Relaxed structures from a DFT study of interstitial H in amorphous In2O3

They can include metastable forms and reference structures, such as a clean host or a free molecule. Learned potentials proposed many of the starting structures, and made any amorphous part.

A periodic cell (HIn72O108, charge +1), relaxed in HSE06:
181
Lattice="13.4489 0 0 0 13.4489 0 0 0 13.4489" pbc="T T T"
O 9.08 3.872 0.243
In 2.276 7.56 0.211
In 2.208 12.517 0.177
In 5.193 10.387 0.383
In 13.302 10.394 0.4
O 9.674 0.555 0.503
O 3.968 6.433 0.544
O 6.742 1.706 0.607
O 12.122 1.669 0.946
In 10.709 8.284 0.877
O 7.098 7.47 1.122
O 3.458 11.216 1.091
In 8.556 12.057 1.15
O 3.374 0.533 1.197
In 7.971 5.479 1.224
In 11.645 13.08 1.196
In 10.186 2.504 1.33
O 1.437 9.11 1.329
O 7.12 10.538 1.252
O 0.981 6.332 1.402
O 0.441 12.318 1.382
In 2.19 2.201 1.597
In 12.675 5.019 1.604
O 3.51 3.845 1.768
O 4.68 9.012 1.884
O 12.267 9.458 1.989
O 10.381 11.624 1.988
O 11.642 6.755 2.09
O 0.699 3.633 2.233
In 5.086 7.032 2.188
In 7.263 1.455 2.646
O 6.156 5.145 2.572
In 7.51 9.043 2.619
O 9.575 8.668 2.721
In 2.934 9.907 2.665
O 11.34 3.7 2.769
In 0.015 7.894 2.819
O 7.698 12.944 2.808
O 8.843 2.666 2.923
In 2.005 5.198 2.945
H 3.053 12.543 2.947
O 8.88 5.633 3.192
In 12.809 2.278 3.252
O 12.013 0.299 3.36
O 1.357 1.262 3.37
In 11.016 10.225 3.44
In 4.785 3.841 3.472
In 0.534 12.774 3.466
O 3.475 6.558 3.562
O 2.546 12.003 3.581
O 5.557 1.987 3.665
O 0.318 6.031 3.936
In 10.409 6.977 3.859
O 6.413 7.665 3.902
O 1.409 8.926 4.058
In 9.835 3.825 4.381
In 7.098 5.787 4.384
O 12.825 11.312 4.396
O 2.925 3.813 4.478
O 11.877 8.436 4.508
O 7.319 10.122 4.468
O 3.869 9.754 4.594
In 7.59 12.233 4.798
O 9.88 11.213 4.886
O 5.482 12.583 4.923
O 13.404 3.098 5.135
In 2.829 7.756 5.202
In 1.878 2.12 5.267
O 10.966 5.448 5.34
In 11.42 12.736 5.265
O 5.497 4.668 5.369
In 5.683 9.102 5.406
O 7.683 0.811 5.451
In 5.56 1.08 5.54
In 3.692 11.822 5.505
O 10.45 2.251 5.628
In 0.651 10.089 5.627
O 8.221 4.665 5.746
In 13.187 5.245 5.734
O 9.471 7.75 5.732
O 13.245 0.379 5.869
O 3.332 0.728 6.056
In 8.764 9.732 6.089
In 3.537 4.781 6.341
O 1.967 6.103 6.377
O 4.593 7.548 6.363
O 1.825 11.618 6.402
In 11.439 8.255 6.581
In 12.183 2.224 6.791
O 1.944 8.855 6.881
O 7.815 11.458 6.889
In 9.07 1.276 6.973
In 9.369 5.923 7.035
O 12.592 9.908 6.961
O 4.696 10.701 7.031
O 10.469 13.048 7.03
O 2.356 3.12 7.114
O 7.06 8.762 7.092
O 5.484 2.271 7.241
In 6.62 4.074 7.17
O 12.875 6.856 7.203
O 12.856 4.119 7.548
In 0.911 13.132 7.499
O 10.096 10.033 7.879
O 4.761 5.073 8.023
In 3.616 1.629 8.099
O 7.432 5.911 8.12
In 5.709 7.174 8.055
In 1.322 7.272 8.136
O 8.052 2.879 8.182
In 3.338 9.711 8.218
In 6.455 10.55 8.228
O 10.45 7.348 8.301
O 0.054 1.514 8.357
O 10.768 1.807 8.435
O 10.235 4.69 8.457
In 9.267 11.996 8.47
O 8.121 0.247 8.611
In 0.976 3.406 8.794
In 11.986 5.682 8.791
O 2.409 0.035 8.926
In 12.175 10.341 8.886
O 13.135 12.177 9.044
O 5.254 8.962 9.111
O 0.807 5.599 9.298
In 6.781 1.625 9.378
In 9.28 8.71 9.414
O 2.785 8.055 9.48
In 9.679 3.078 9.632
In 11.929 0.604 9.689
O 4.884 0.999 9.683
O 2.94 2.992 9.669
O 0.12 8.919 9.711
O 8.144 10.487 9.747
O 2.662 10.946 9.842
O 5.756 11.712 9.793
In 4.402 4.529 10.05
In 7.441 5.588 10.241
In 4.022 12.632 10.184
O 6.302 3.723 10.338
O 5.473 6.432 10.284
O 10.442 12.555 10.323
O 10.984 9.503 10.44
In 1.083 12.491 10.646
O 8.213 7.488 10.749
O 0.531 3.413 10.947
O 11.781 6.057 10.878
In 4.809 8.234 10.991
In 1.837 9.305 10.973
O 8.005 1.659 11.149
O 8.937 4.421 11.067
O 13.313 0.588 11.232
O 10.912 2.012 11.239
In 12.429 7.966 11.184
In 1.092 5.359 11.341
In 6.962 11.291 11.382
In 2.536 2.193 11.562
O 3.119 4.871 11.695
O 2.765 13.409 11.735
In 9.542 0.463 11.83
In 10.429 10.861 11.947
O 0.995 7.315 11.951
O 6.234 9.395 12.156
O 1.15 11.005 12.205
In 10.414 5.144 12.338
O 3.4 8.862 12.309
In 12.804 2.316 12.436
O 8.614 12.048 12.404
O 4.379 2.51 12.548
In 7.388 3.118 12.465
O 5.482 12.268 12.634
In 7.923 8.143 12.736
O 12.165 8.864 12.927
O 11.88 11.803 12.997
O 9.415 9.479 13.135
O 1.327 2.104 13.204
O 12.093 4.29 13.187
O 6.495 4.835 13.152
In 5.049 0.718 13.423
In 4.416 4.505 13.378
O 9.477 6.657 13.429

A periodic cell (HIn72O108, charge +1), relaxed in r2SCAN:
181
Lattice="13.4489 0 0 0 13.4489 0 0 0 13.4489" pbc="T T T"
In 2.193 7.496 0.201
O 9.137 3.908 0.256
In 2.2 12.803 0.304
In 13.315 10.409 0.366
O 9.687 0.57 0.512
O 4.028 6.587 0.45
In 5.298 10.613 0.511
O 6.799 1.836 0.575
O 3.262 11.053 0.672
In 10.67 8.313 0.861
O 12.123 1.691 0.988
O 7.088 7.524 1.133
In 8.607 12.126 1.133
In 7.971 5.514 1.226
In 11.688 13.079 1.239
O 3.591 0.582 1.273
O 1.398 9.076 1.309
O 7.198 10.595 1.298
In 10.153 2.488 1.375
O 0.976 6.286 1.38
O 0.446 12.321 1.389
In 2.306 2.217 1.628
In 12.666 5.009 1.643
O 3.525 3.934 1.727
O 4.689 9.152 1.899
O 12.254 9.463 1.942
O 11.61 6.758 2.038
O 10.403 11.625 1.993
O 0.728 3.597 2.157
In 5.087 7.126 2.171
O 6.16 5.189 2.547
In 7.533 9.066 2.649
In 2.86 9.961 2.644
In 7.212 1.497 2.652
O 9.584 8.68 2.732
O 11.336 3.693 2.781
In 13.43 7.884 2.802
O 7.712 12.996 2.787
O 8.8 2.708 2.946
In 1.99 5.164 2.956
In 12.847 2.262 3.206
O 8.875 5.641 3.197
O 1.41 1.255 3.325
O 12.031 0.296 3.382
In 11.039 10.23 3.446
In 4.773 3.904 3.464
O 3.523 6.481 3.532
In 0.589 12.762 3.526
O 5.506 2.019 3.665
O 0.217 5.929 3.842
O 2.254 11.61 3.843
In 10.41 6.962 3.851
O 6.412 7.685 3.899
O 1.409 8.792 4.045
In 9.83 3.833 4.401
In 7.083 5.801 4.396
O 12.78 11.271 4.391
O 2.898 3.756 4.465
O 11.887 8.401 4.459
O 7.331 10.136 4.486
O 3.889 9.638 4.572
In 7.627 12.257 4.778
O 5.503 12.579 4.846
O 9.861 11.259 4.872
O 13.385 3.059 5.131
In 2.885 7.711 5.176
In 1.848 2.018 5.285
In 11.461 12.725 5.264
O 7.679 0.845 5.447
O 5.492 4.648 5.382
O 10.967 5.432 5.356
In 5.703 9.109 5.444
In 3.693 11.795 5.404
In 5.535 1.066 5.532
In 0.795 10.146 5.541
O 10.457 2.215 5.61
O 0.081 0.275 5.742
In 13.21 5.217 5.719
O 9.496 7.755 5.73
O 8.214 4.671 5.763
O 3.348 0.653 6.08
In 8.792 9.745 6.077
In 3.529 4.732 6.345
O 1.938 6.039 6.329
O 4.66 7.462 6.334
In 11.5 8.261 6.544
O 2.024 11.423 6.731
In 12.164 2.249 6.796
O 1.976 8.764 6.849
O 12.673 9.928 6.864
O 4.782 10.68 6.931
O 7.862 11.496 6.883
In 9.071 1.293 6.979
In 9.361 5.947 7.049
O 2.356 3.067 7.112
O 7.13 8.762 7.149
O 10.59 13.094 7.064
In 6.606 4.089 7.198
O 12.889 6.822 7.167
O 5.501 2.24 7.276
In 1.004 13.082 7.508
O 12.869 4.104 7.56
O 10.142 10.051 7.833
In 3.64 1.63 8.135
O 4.733 5.058 8.055
In 1.332 7.235 8.132
In 5.69 7.199 8.089
In 3.266 9.847 8.109
O 8.049 2.896 8.194
O 7.421 5.925 8.153
In 6.477 10.591 8.211
O 0.054 1.482 8.288
O 10.488 7.363 8.307
O 10.761 1.84 8.454
O 10.229 4.691 8.465
In 9.315 12.012 8.465
O 8.133 0.247 8.605
In 0.992 3.384 8.804
In 11.993 5.68 8.772
In 12.183 10.331 8.793
O 2.424 0.075 8.991
O 13.161 12.155 9.018
O 5.219 9.048 9.067
O 0.82 5.551 9.325
In 6.778 1.628 9.369
In 9.253 8.723 9.354
O 2.822 8.08 9.498
O 0.04 8.745 9.527
In 11.956 0.585 9.642
O 2.935 2.998 9.69
In 9.661 3.088 9.674
O 8.167 10.514 9.729
O 4.887 1.036 9.788
O 5.79 11.765 9.789
O 2.676 10.937 9.855
In 4.333 4.581 10.1
In 4.028 12.628 10.196
In 7.394 5.631 10.288
O 5.412 6.508 10.315
O 10.477 12.561 10.297
O 6.27 3.767 10.381
O 10.975 9.52 10.38
O 8.162 7.549 10.727
In 1.073 12.429 10.676
In 1.68 9.247 10.83
O 11.869 5.992 10.897
In 4.759 8.368 10.948
O 0.598 3.313 11.043
O 8.09 1.726 11.095
O 8.94 4.476 11.091
In 12.343 7.979 11.138
O 13.357 0.595 11.183
O 10.958 2.031 11.272
In 0.906 5.338 11.415
In 7.008 11.318 11.372
In 2.47 2.116 11.559
O 3.023 4.989 11.732
In 9.593 0.471 11.82
O 2.783 13.352 11.756
O 0.933 7.358 11.926
O 0.919 10.809 12.007
In 10.485 10.835 11.953
O 6.151 9.469 12.185
O 3.246 9 12.332
In 7.447 3.2 12.421
In 10.46 5.134 12.375
O 8.666 12.071 12.385
In 12.821 2.241 12.485
O 4.293 2.591 12.539
In 7.866 8.173 12.722
O 5.621 12.362 12.685
O 12.056 8.952 12.854
H 3.202 9.836 12.907
O 11.891 11.882 12.982
O 12.241 4.333 13.14
O 6.521 4.931 13.102
O 9.354 9.52 13.132
In 5.126 0.837 13.35
O 1.355 1.681 13.304
In 4.419 4.608 13.337
O 9.456 6.682 13.396

A periodic cell (HIn72O108, charge +1), relaxed in HSE06:
181
Lattice="13.4489 0 0 0 13.4489 0 0 0 13.4489" pbc="T T T"
In 2.18 7.479 0.205
In 2.286 12.664 0.246
O 9.111 3.902 0.262
In 13.321 10.355 0.349
O 9.695 0.577 0.506
O 3.996 6.551 0.486
In 5.38 10.59 0.555
O 3.342 10.953 0.597
O 6.796 1.858 0.661
In 10.717 8.281 0.862
O 12.129 1.668 0.954
O 7.103 7.521 1.133
O 3.528 0.566 1.205
In 7.973 5.519 1.224
In 8.622 12.142 1.172
In 11.701 13.073 1.194
O 1.434 9.06 1.315
O 7.275 10.559 1.323
O 0.497 12.302 1.297
In 10.189 2.508 1.354
O 0.964 6.276 1.395
In 2.262 2.196 1.611
In 12.669 4.991 1.638
O 3.526 3.887 1.734
O 4.739 9.151 1.94
O 12.278 9.46 1.961
O 10.42 11.662 2.019
O 11.631 6.739 2.071
O 0.728 3.594 2.198
In 5.086 7.124 2.176
O 6.15 5.2 2.55
In 2.891 9.939 2.635
In 7.264 1.5 2.71
O 9.609 8.667 2.716
In 7.562 9.039 2.679
O 11.364 3.672 2.789
In 13.438 7.874 2.826
O 7.688 12.982 2.811
O 8.863 2.684 2.954
In 1.998 5.173 2.956
In 12.852 2.238 3.229
O 8.873 5.644 3.191
O 12.097 0.262 3.347
O 1.406 1.235 3.351
In 11.052 10.227 3.436
In 0.625 12.708 3.406
In 4.787 3.897 3.458
O 3.497 6.529 3.519
O 5.54 2.035 3.675
O 2.377 11.693 3.666
In 10.411 6.968 3.848
O 0.263 5.949 3.885
O 6.423 7.683 3.913
O 1.402 8.832 4.052
In 9.851 3.836 4.405
In 7.09 5.801 4.383
O 12.828 11.293 4.381
O 2.929 3.805 4.466
O 11.891 8.401 4.466
O 7.333 10.136 4.5
O 3.89 9.654 4.585
In 7.567 12.25 4.803
O 9.905 11.198 4.888
O 5.465 12.585 4.896
O 13.414 3.055 5.127
In 2.871 7.74 5.175
In 1.892 2.099 5.254
O 10.964 5.453 5.337
In 11.463 12.703 5.268
O 7.652 0.835 5.441
O 5.495 4.684 5.371
In 5.7 9.116 5.445
In 3.651 11.78 5.373
In 5.513 1.08 5.53
O 10.445 2.258 5.641
In 0.726 10.121 5.568
In 13.184 5.197 5.715
O 9.493 7.776 5.734
O 8.216 4.702 5.762
O 13.256 0.349 5.912
O 3.329 0.73 6.047
In 8.791 9.763 6.109
In 3.545 4.772 6.347
O 1.969 6.08 6.334
O 4.628 7.519 6.364
In 11.488 8.235 6.537
O 1.913 11.529 6.575
In 12.186 2.184 6.789
O 1.946 8.812 6.845
O 12.614 9.911 6.886
O 7.818 11.49 6.896
In 9.052 1.29 6.963
In 9.348 5.978 7.046
O 4.729 10.706 6.971
O 10.463 13.072 7.008
O 2.354 3.121 7.109
O 7.099 8.785 7.141
O 5.479 2.293 7.23
In 6.616 4.1 7.181
O 12.879 6.81 7.164
O 12.85 4.086 7.541
In 0.922 13.097 7.526
O 10.107 10.089 7.899
O 4.752 5.086 8.044
In 3.623 1.657 8.092
O 7.421 5.936 8.15
In 1.325 7.243 8.096
In 5.696 7.201 8.081
In 3.29 9.779 8.126
O 8.043 2.9 8.194
In 6.444 10.595 8.233
O 10.469 7.393 8.301
O 0.041 1.502 8.383
O 10.75 1.817 8.437
O 10.225 4.728 8.445
In 9.271 12.037 8.47
O 8.1 0.269 8.613
In 0.979 3.382 8.792
In 11.997 5.676 8.763
In 12.162 10.316 8.817
O 2.399 0.094 8.925
O 5.224 9.017 9.088
O 13.115 12.152 9.051
O 0.822 5.557 9.275
In 6.772 1.657 9.392
O 2.793 8.07 9.445
In 9.265 8.749 9.401
In 9.685 3.119 9.615
O 0.029 8.757 9.558
In 11.918 0.617 9.688
O 4.883 0.999 9.68
O 2.944 3.005 9.683
O 8.133 10.532 9.758
O 2.614 10.938 9.787
O 5.699 11.689 9.854
In 4.377 4.57 10.068
In 3.951 12.636 10.092
O 6.286 3.773 10.349
In 7.413 5.63 10.275
O 5.439 6.506 10.321
O 10.425 12.593 10.325
O 10.989 9.525 10.433
O 8.174 7.546 10.745
In 1.009 12.434 10.703
In 1.707 9.244 10.811
O 11.814 6.001 10.868
O 0.582 3.364 11.003
In 4.85 8.361 10.983
O 8.931 4.443 11.071
In 12.361 7.95 11.143
O 7.954 1.661 11.188
O 10.903 2.05 11.241
O 13.271 0.564 11.252
In 1.055 5.343 11.325
In 6.98 11.355 11.398
In 2.534 2.154 11.561
O 3.101 4.934 11.713
O 2.741 13.345 11.713
In 9.538 0.504 11.83
O 1.007 7.314 11.892
In 10.427 10.901 11.918
O 0.965 10.801 12.018
O 6.202 9.47 12.217
O 3.286 8.953 12.286
In 10.433 5.129 12.354
O 8.649 12.076 12.415
In 12.826 2.289 12.466
O 4.37 2.563 12.531
In 7.432 3.188 12.464
In 7.922 8.182 12.744
O 5.699 12.374 12.809
O 12.207 8.759 12.934
H 3.287 9.775 12.879
O 11.883 11.782 13.006
O 6.513 4.91 13.122
O 9.449 9.481 13.095
O 1.364 1.887 13.239
O 12.125 4.28 13.193
In 5.165 0.84 13.419
In 4.431 4.581 13.363
O 9.466 6.665 13.408

A periodic cell (HIn72O108, charge -1), relaxed in r2SCAN:
181
Lattice="13.4489 0 0 0 13.4489 0 0 0 13.4489" pbc="T T T"
O 9.397 6.685 0.049
In 5.133 0.6 0.177
O 8.999 3.849 0.188
In 5.055 10.245 0.305
In 2.228 12.528 0.305
In 2.417 7.718 0.355
In 13.277 10.463 0.39
O 9.752 0.593 0.496
O 4.024 6.425 0.462
O 6.891 1.527 0.68
In 10.71 8.31 0.838
O 12.256 1.704 0.913
O 7.015 7.471 1.119
In 8.559 11.96 1.104
O 3.331 0.664 1.16
In 10.296 2.588 1.212
In 7.94 5.451 1.214
O 6.997 10.49 1.224
In 11.676 13.14 1.198
O 1.4 9.277 1.316
O 3.608 11.375 1.263
O 1.029 6.433 1.447
O 0.414 12.367 1.457
In 2.083 2.264 1.552
In 12.692 5.076 1.578
O 3.491 3.85 1.75
O 4.266 8.833 1.697
O 12.245 9.462 1.949
O 10.417 11.614 1.928
O 11.625 6.781 2.052
O 0.663 3.687 2.238
In 5.068 6.998 2.184
O 6.142 5.064 2.515
In 7.532 9.014 2.594
O 9.583 8.68 2.701
In 2.847 10.035 2.747
In 7.397 1.39 2.759
O 11.351 3.756 2.753
In 0.001 7.919 2.826
O 7.739 12.846 2.773
O 8.926 2.675 2.854
In 1.994 5.191 2.966
O 8.854 5.639 3.188
O 1.319 1.328 3.317
In 12.785 2.333 3.321
O 11.962 0.355 3.409
In 4.742 3.745 3.446
In 11.027 10.251 3.436
O 5.573 1.899 3.607
O 3.552 6.406 3.614
In 0.56 12.805 3.563
O 6.392 7.636 3.847
O 0.27 6.004 3.904
In 10.412 6.971 3.851
O 1.418 8.808 4.085
O 2.13 11.565 4.076
In 9.828 3.841 4.333
In 7.037 5.739 4.369
O 7.346 10.061 4.446
O 12.721 11.296 4.435
O 2.862 3.693 4.484
O 11.86 8.447 4.475
O 3.94 9.644 4.552
O 9.822 11.266 4.845
In 7.642 12.174 4.768
O 5.532 12.511 4.888
In 2.909 7.715 5.187
In 11.413 12.785 5.237
O 7.721 0.82 5.324
In 1.755 1.977 5.343
O 13.298 3.13 5.265
O 5.5 4.509 5.315
O 10.975 5.405 5.337
In 5.719 9.08 5.427
In 5.555 1.019 5.507
In 3.692 11.817 5.501
O 0.281 0.231 5.633
O 10.42 2.281 5.648
In 0.819 10.208 5.577
O 8.204 4.634 5.724
O 9.499 7.721 5.702
In 13.276 5.316 5.772
O 3.402 0.609 6.056
In 8.799 9.692 6.058
In 3.523 4.666 6.307
O 4.722 7.389 6.264
O 1.983 6.044 6.388
In 11.496 8.338 6.574
O 2.045 8.788 6.844
In 9.045 1.242 6.947
O 2.038 11.423 6.887
O 7.863 11.437 6.863
In 11.914 2.739 7.017
In 9.405 5.875 6.988
O 12.769 9.929 6.992
O 4.769 10.646 6.957
O 10.541 13.04 7.039
O 2.396 2.981 7.141
O 12.896 6.912 7.129
O 7.131 8.723 7.092
In 6.63 4.031 7.169
O 5.551 2.135 7.292
In 0.929 13.111 7.509
O 13.144 4.328 7.755
O 10.167 9.964 7.787
O 4.83 5.009 7.91
In 5.762 7.173 8.024
In 3.674 1.489 8.133
O 7.487 5.872 8.141
In 1.388 7.278 8.114
O 13.321 1.525 8.156
O 8.067 2.858 8.164
O 10.459 4.462 8.206
In 3.221 9.953 8.198
In 6.484 10.541 8.202
O 10.43 7.267 8.256
O 8.084 0.19 8.538
O 10.651 1.756 8.468
In 9.298 11.957 8.454
In 1.02 3.131 8.876
In 11.93 5.763 8.906
In 12.192 10.436 8.886
O 2.294 0.152 8.994
O 5.27 8.993 9.033
O 13.138 12.28 9.069
In 6.769 1.592 9.351
H 2.498 5.488 9.371
In 9.299 8.615 9.4
O 2.781 8.27 9.535
In 11.928 0.597 9.657
O 2.955 2.861 9.703
In 9.642 3.081 9.658
O 0.217 6.619 9.697
O 8.216 10.431 9.695
O 4.885 0.965 9.816
O 5.906 11.767 9.765
In 4.291 4.575 9.909
O 0.163 9.431 10.015
O 2.817 11.104 9.996
O 5.376 6.453 10.211
O 6.203 3.7 10.254
In 7.322 5.559 10.296
O 10.456 12.533 10.29
O 10.963 9.468 10.36
In 4.239 12.593 10.562
O 0.273 3.822 10.742
O 8.128 7.47 10.74
In 1.181 12.625 10.654
O 11.334 6.301 10.924
In 4.752 8.302 10.886
O 8.902 4.443 10.989
O 13.418 0.798 11.116
O 8.029 1.652 11.115
In 1.413 5.557 11.101
In 12.589 7.952 11.126
In 1.901 9.475 11.114
O 10.932 2.031 11.227
In 7.063 11.216 11.36
In 2.905 2.209 11.665
In 9.594 0.461 11.84
O 3.192 4.597 11.76
O 2.818 0.049 11.865
In 10.529 10.772 11.938
O 1.204 7.436 12.058
O 6.254 9.376 12.096
In 12.878 2.489 12.327
In 10.304 5.188 12.338
O 1.233 11.194 12.322
O 3.551 9.071 12.381
O 8.655 12.046 12.398
In 7.227 2.994 12.484
O 5.414 12.235 12.515
O 4.783 2.459 12.629
In 7.889 8.119 12.731
O 12.097 8.988 12.818
O 11.903 11.9 12.934
O 6.542 4.881 13.034
O 1.426 2.466 13.061
O 9.35 9.524 13.163
O 11.917 4.243 13.266
In 4.494 4.498 13.414

A periodic cell (HIn72O108, charge -1), relaxed in HSE06:
181
Lattice="13.4489 0 0 0 13.4489 0 0 0 13.4489" pbc="T T T"
O 9.407 6.666 0.047
In 5.107 0.61 0.152
O 9.005 3.841 0.201
In 2.376 7.682 0.33
In 5.084 10.252 0.318
In 2.223 12.518 0.299
In 13.295 10.433 0.391
O 9.741 0.569 0.478
O 3.983 6.416 0.511
O 6.846 1.534 0.699
In 10.733 8.286 0.835
O 12.216 1.69 0.88
O 3.312 0.66 1.137
O 7.031 7.469 1.109
In 8.577 11.99 1.119
In 10.273 2.557 1.227
In 7.94 5.457 1.217
O 7.038 10.502 1.222
O 3.603 11.361 1.235
In 11.693 13.127 1.184
O 1.437 9.263 1.302
In 2.078 2.265 1.549
O 0.999 6.429 1.466
O 0.415 12.357 1.464
In 12.679 5.061 1.561
O 4.356 8.874 1.737
O 3.488 3.836 1.766
O 12.264 9.445 1.958
O 10.426 11.638 1.954
O 11.625 6.762 2.071
O 0.655 3.694 2.239
In 5.062 7.007 2.194
O 6.127 5.08 2.534
In 7.535 9.016 2.586
O 11.349 3.728 2.743
O 9.585 8.673 2.684
In 2.866 10.03 2.738
In 7.374 1.395 2.755
O 7.75 12.865 2.787
O 8.928 2.644 2.873
In 13.445 7.898 2.852
In 1.985 5.194 2.972
O 8.845 5.633 3.185
O 1.313 1.34 3.305
In 12.793 2.34 3.339
O 11.975 0.366 3.427
In 11.033 10.234 3.423
In 4.736 3.758 3.464
O 5.595 1.933 3.647
O 3.526 6.428 3.605
In 0.566 12.812 3.577
In 10.398 6.975 3.849
O 6.406 7.637 3.84
O 0.298 6.012 3.943
O 1.41 8.818 4.084
O 2.137 11.566 4.059
In 9.823 3.847 4.327
In 7.03 5.742 4.364
O 7.339 10.062 4.441
O 2.866 3.702 4.499
O 11.847 8.446 4.473
O 12.715 11.314 4.456
O 3.932 9.648 4.56
O 9.815 11.232 4.828
In 7.611 12.167 4.769
O 5.516 12.518 4.888
In 2.898 7.719 5.188
In 11.346 12.758 5.191
In 1.776 1.972 5.34
O 13.301 3.133 5.267
O 5.489 4.538 5.322
O 10.957 5.416 5.319
O 7.714 0.789 5.362
In 5.711 9.076 5.408
In 5.561 1.017 5.521
In 3.683 11.818 5.498
O 0.368 0.264 5.631
In 0.813 10.208 5.574
O 10.403 2.321 5.668
O 8.194 4.66 5.724
O 9.505 7.74 5.705
In 13.27 5.309 5.784
O 3.428 0.618 6.064
In 8.786 9.697 6.066
In 3.518 4.667 6.325
O 4.711 7.407 6.258
O 1.992 6.048 6.413
In 11.492 8.336 6.567
O 2.035 8.793 6.834
O 2.023 11.426 6.872
O 7.851 11.433 6.869
In 9.043 1.252 6.952
In 11.934 2.71 7.001
In 9.4 5.892 6.979
O 12.781 9.894 7.006
O 4.751 10.661 6.972
O 10.517 13.053 6.996
O 2.398 2.978 7.143
O 12.881 6.903 7.122
O 7.107 8.735 7.062
In 6.625 4.041 7.164
O 5.55 2.162 7.278
In 0.926 13.113 7.51
O 13.123 4.31 7.755
O 10.169 9.99 7.792
O 4.828 5.017 7.918
In 5.75 7.173 8.008
In 3.681 1.491 8.127
O 7.476 5.887 8.127
In 1.381 7.294 8.103
O 13.315 1.52 8.164
O 8.064 2.87 8.171
O 10.439 4.509 8.218
O 10.42 7.292 8.248
In 3.205 9.966 8.184
In 6.472 10.528 8.2
In 9.292 11.963 8.443
O 10.662 1.774 8.46
O 8.108 0.209 8.559
In 1.026 3.12 8.861
In 11.926 5.785 8.888
In 12.219 10.421 8.892
O 2.275 0.176 8.983
O 5.286 8.967 9.03
O 13.133 12.278 9.066
In 6.785 1.611 9.363
H 2.52 5.493 9.379
In 9.324 8.638 9.419
O 2.773 8.301 9.507
In 9.661 3.111 9.632
In 11.916 0.601 9.659
O 2.969 2.862 9.706
O 0.223 6.609 9.672
O 8.217 10.433 9.69
O 4.914 0.923 9.752
O 5.885 11.707 9.788
In 4.312 4.574 9.921
O 0.165 9.42 10.046
O 2.812 11.126 9.983
O 5.393 6.454 10.226
O 6.216 3.718 10.252
In 7.341 5.568 10.262
O 10.443 12.556 10.294
O 10.98 9.495 10.371
In 1.185 12.645 10.646
In 4.247 12.596 10.563
O 0.32 3.791 10.737
O 8.151 7.47 10.742
O 11.352 6.295 10.915
In 4.775 8.306 10.881
O 8.906 4.445 10.983
O 13.384 0.778 11.127
In 1.432 5.539 11.059
In 12.617 7.929 11.139
In 1.923 9.492 11.1
O 7.976 1.634 11.162
O 10.908 2.033 11.208
In 7.067 11.207 11.363
In 2.875 2.227 11.668
O 2.818 0.058 11.848
In 9.569 0.468 11.825
O 3.205 4.604 11.763
In 10.516 10.788 11.934
O 1.215 7.39 12.033
O 6.266 9.377 12.111
In 12.866 2.485 12.319
In 10.309 5.186 12.327
O 1.236 11.203 12.314
O 3.551 9.036 12.363
O 8.656 12.03 12.4
In 7.232 2.992 12.521
O 5.417 12.25 12.512
O 4.744 2.458 12.625
In 7.912 8.117 12.73
O 12.151 8.92 12.848
O 11.904 11.844 12.962
O 1.406 2.453 13.067
O 6.521 4.838 13.098
O 9.395 9.487 13.137
O 11.935 4.26 13.236
In 4.474 4.498 13.431
